Relaxed surfaces of PaTiN3 (Pnma)

Miller indices refer to the conventional cell with roughly a = 5.6 Å, b = 7.8 Å, c = 5.4 Å. A slab's termination, or an adsorbate's site, needn't be the most stable one. Unless it was free, the lattice is the bulk crystal's, which may come from another functional.

A (100) slab (24 N, 8 Pa and 8 Ti atoms), relaxed in r2SCAN:
40
Lattice="5.432 0 0 0 7.7168 0 0 0 26.0683" pbc="T T F"
N 1.853 3.981 7.988
N 1.853 7.594 7.988
N 4.821 5.788 8.495
Pa 2.593 1.929 8.625
Ti 0.161 3.985 8.905
Ti 0.161 7.59 8.905
N 0.399 1.929 9.015
Pa 2.763 5.788 9.028
N 3.718 0.428 9.879
N 3.718 3.43 9.879
N 0.968 4.296 10.589
N 0.968 7.279 10.589
Pa 5.324 1.929 11.296
N 3.319 5.788 11.399
Ti 2.752 3.883 11.566
Ti 2.752 7.692 11.566
N 2.072 1.929 11.786
Pa 0.052 5.788 12.05
N 4.318 0.463 12.703
N 4.318 3.396 12.703
N 1.602 4.321 13.365
N 1.602 7.254 13.365
Pa 2.768 1.929 14.019
N 4.788 5.788 14.283
Ti 0.036 0.025 14.502
Ti 0.036 3.833 14.502
N 0.603 1.929 14.669
Pa 2.608 5.788 14.772
N 3.684 0.437 15.48
N 3.684 3.421 15.48
N 1.002 4.287 16.19
N 1.002 7.289 16.19
Pa 0.047 1.929 17.04
N 3.115 5.788 17.053
Ti 2.877 0.127 17.163
Ti 2.877 3.731 17.163
Pa 5.309 5.788 17.443
N 2.105 1.929 17.573
N 4.569 0.123 18.08
N 4.569 3.736 18.08

A (121) slab (48 N, 16 Pa and 16 Ti atoms), relaxed in r2SCAN:
80
Lattice="7.8203 0 0 -0.2742 10.9833 0 0 0 26.1035" pbc="T T F"
N 7.053 9.23 7.865
N 3.836 1.849 8.028
N 7.702 3.369 8.139
N 3.971 7.258 8.144
N 2.02 5.046 8.345
Pa 1.963 2.847 8.835
Ti 3.988 0.2 8.931
Pa 5.766 2.827 8.869
Ti -0.255 10.639 8.867
Ti 0.192 5.236 8.995
Ti 3.803 5.525 9.044
Pa 5.942 7.915 9.041
N 1.864 10.368 8.98
N 6.014 0.609 9.163
Pa 2.24 8.165 9.164
N 5.902 5.301 9.26
N 0.27 7.133 9.686
N 4.288 9.206 9.992
N 3.621 3.73 10.054
N 0.765 1.497 10.206
N 3.27 6.516 10.572
N 7.28 9.792 10.561
N 3.758 0.908 10.709
N 0.514 4.384 10.69
N 6.013 2.752 11.101
Pa 5.872 0.069 11.433
N 5.885 7.381 11.533
N 1.915 8.722 11.545
Pa 1.56 10.971 11.472
Ti -0.043 8.039 11.619
Ti 0.149 2.592 11.698
Ti 4.044 2.65 11.729
Pa 6.2 5.166 11.728
Ti 4.004 8.133 11.667
Pa 2.218 5.162 11.979
N 2.142 2.76 12.393
N 7.57 0.955 12.742
N 4.347 4.454 12.739
N 0.499 6.417 12.709
N 4.529 9.636 12.821
N 7.339 3.848 13.282
N 4.572 1.546 13.361
N 3.549 7.068 13.395
N 7.52 9.031 13.365
N 1.905 10.724 13.711
Pa 1.83 8.322 14.124
Ti 0.043 5.351 14.436
Pa 5.668 8.319 14.375
Ti 0.003 10.835 14.374
Ti 3.899 10.892 14.405
Ti 4.09 5.446 14.484
Pa 2.488 2.514 14.631
N 2.132 4.762 14.559
N 5.982 6.104 14.571
Pa 6.27 2.432 14.67
N 5.855 10.733 15.002
N 0.563 1.594 15.394
N 3.533 9.101 15.414
N 4.587 3.692 15.543
N 0.777 6.968 15.532
N 3.556 1.004 15.897
N 0.427 9.755 16.05
N 7.579 4.279 16.112
N 3.777 6.351 16.417
N 5.965 8.184 16.843
N 6.128 1.893 16.94
Pa 1.807 5.32 16.94
N 2.183 3.117 17.124
Pa 5.926 5.57 17.063
Ti 0.244 7.959 17.059
Ti 3.855 8.248 17.109
Ti 0.333 2.301 17.173
Ti 4.302 2.846 17.236
Pa 6.101 10.658 17.235
Pa 2.085 10.638 17.269
N 2.028 8.439 17.758
N 0.077 6.227 17.959
N 4.166 10.115 17.965
N 0.485 0.652 18.076
N 4.815 4.255 18.238

A (001) slab (24 N, 8 Pa and 8 Ti atoms), relaxed in r2SCAN:
40
Lattice="5.6259 0 0 0 7.7168 0 0 0 25.7236" pbc="T T F"
N 3.591 3.947 7.968
N 3.591 7.628 7.968
N 0.308 1.929 8.217
Pa 2.577 1.929 8.554
Ti 5.349 0.072 8.773
Ti 5.349 3.786 8.773
Pa 2.593 5.788 8.793
N 0.241 5.788 8.947
N 1.777 0.355 9.875
N 1.777 3.503 9.875
N 4.72 0.324 10.542
N 4.72 3.534 10.542
N 3.159 5.788 10.869
Pa 0.369 1.929 11.429
Ti 2.861 0.007 11.497
Ti 2.861 3.852 11.497
Pa 5.404 5.788 11.538
N 2.656 1.929 12.122
N 1.178 4.362 12.561
N 1.178 7.213 12.561
N 3.991 4.362 13.162
N 3.991 7.213 13.162
N 5.469 1.929 13.601
Ti 0.048 0.007 14.226
Ti 0.048 3.852 14.226
Pa 2.591 5.788 14.185
Pa 3.182 1.929 14.294
N 0.346 5.788 14.855
N 1.907 0.324 15.182
N 1.907 3.534 15.182
N 4.59 0.355 15.848
N 4.59 3.503 15.848
N 3.054 5.788 16.777
Pa 5.406 5.788 16.93
Ti 2.536 0.072 16.95
Ti 2.536 3.786 16.95
Pa 5.39 1.929 17.17
N 3.121 1.929 17.506
N 0.778 3.947 17.755
N 0.778 7.628 17.755

A (021) slab (48 N, 16 Pa and 16 Ti atoms), relaxed in r2SCAN:
80
Lattice="5.6259 0 0 0 13.3258 0 0 0 28.9513" pbc="T T F"
N 0.115 2.7 7.848
N 1.19 12.646 8.586
N 4.153 12.44 8.72
Pa 5.399 0.979 8.863
Ti 5.586 11.207 9.048
Ti 0.163 4.107 9.059
Pa 0.376 7.934 9.176
N 1.583 9.849 9.188
N 5.123 5.959 9.436
N 2.369 7.224 9.365
N 4.598 9.524 9.668
N 1.691 3.857 10.164
Pa 2.572 12.291 10.215
N 4.529 3.334 10.261
Ti 2.871 8.963 10.286
Pa 3.172 5.584 10.58
N 1.178 1.08 10.73
Ti 2.86 2.289 10.757
N 0.247 11.721 10.911
N 3.938 0.637 11.001
N 0.966 8.238 11.527
N 3.867 7.65 11.757
N 3.009 10.418 11.771
Ti 0.034 0.089 11.987
Pa 5.298 10.028 12.116
Pa 0.318 3.429 12.184
N 1.69 5.582 12.33
Ti 5.58 6.69 12.338
N 2.634 2.811 12.533
N 4.513 5.05 12.578
N 1.694 12.756 13.194
N 5.378 1.632 13.327
Pa 2.484 7.971 13.448
N 4.522 12.247 13.4
Ti 2.821 11.182 13.576
Ti 2.782 4.521 13.729
Pa 3.194 1.029 13.822
N 1.09 9.924 13.905
N 0.216 7.244 14.109
N 3.891 9.509 14.321
N 1.078 3.918 14.63
N 3.029 6.183 14.842
N 3.903 3.502 15.047
Pa 0.381 12.398 15.129
Ti 5.595 8.905 15.222
Ti 0.008 2.244 15.376
Pa 5.297 5.455 15.503
N 1.709 1.179 15.551
N 2.565 11.794 15.625
N 4.507 0.67 15.757
N 1.7 8.377 16.373
N 5.447 10.615 16.418
Ti 2.767 6.737 16.613
N 4.503 7.844 16.621
Pa 2.485 3.398 16.836
Pa 3.131 9.997 16.768
Ti 2.847 0.011 16.964
N 0.196 3.009 17.181
N 1.054 5.776 17.195
N 3.779 5.188 17.425
N 1.125 12.79 17.95
N 3.06 1.705 18.04
Ti 0.047 11.138 18.194
N 3.991 12.346 18.221
Pa 0.359 7.842 18.371
Pa 5.385 1.135 18.737
Ti 0.058 4.463 18.666
N 1.716 10.092 18.69
N 4.504 9.57 18.787
N 1.785 3.902 19.283
N 2.31 7.468 19.515
N 5.182 6.202 19.586
N 4.396 3.578 19.763
Pa 3.189 5.492 19.776
Ti 2.773 2.22 19.904
Ti 2.976 9.32 19.892
Pa 2.586 12.447 20.089
N 1.34 0.986 20.232
N 4.003 0.78 20.365
N 2.928 10.726 21.103
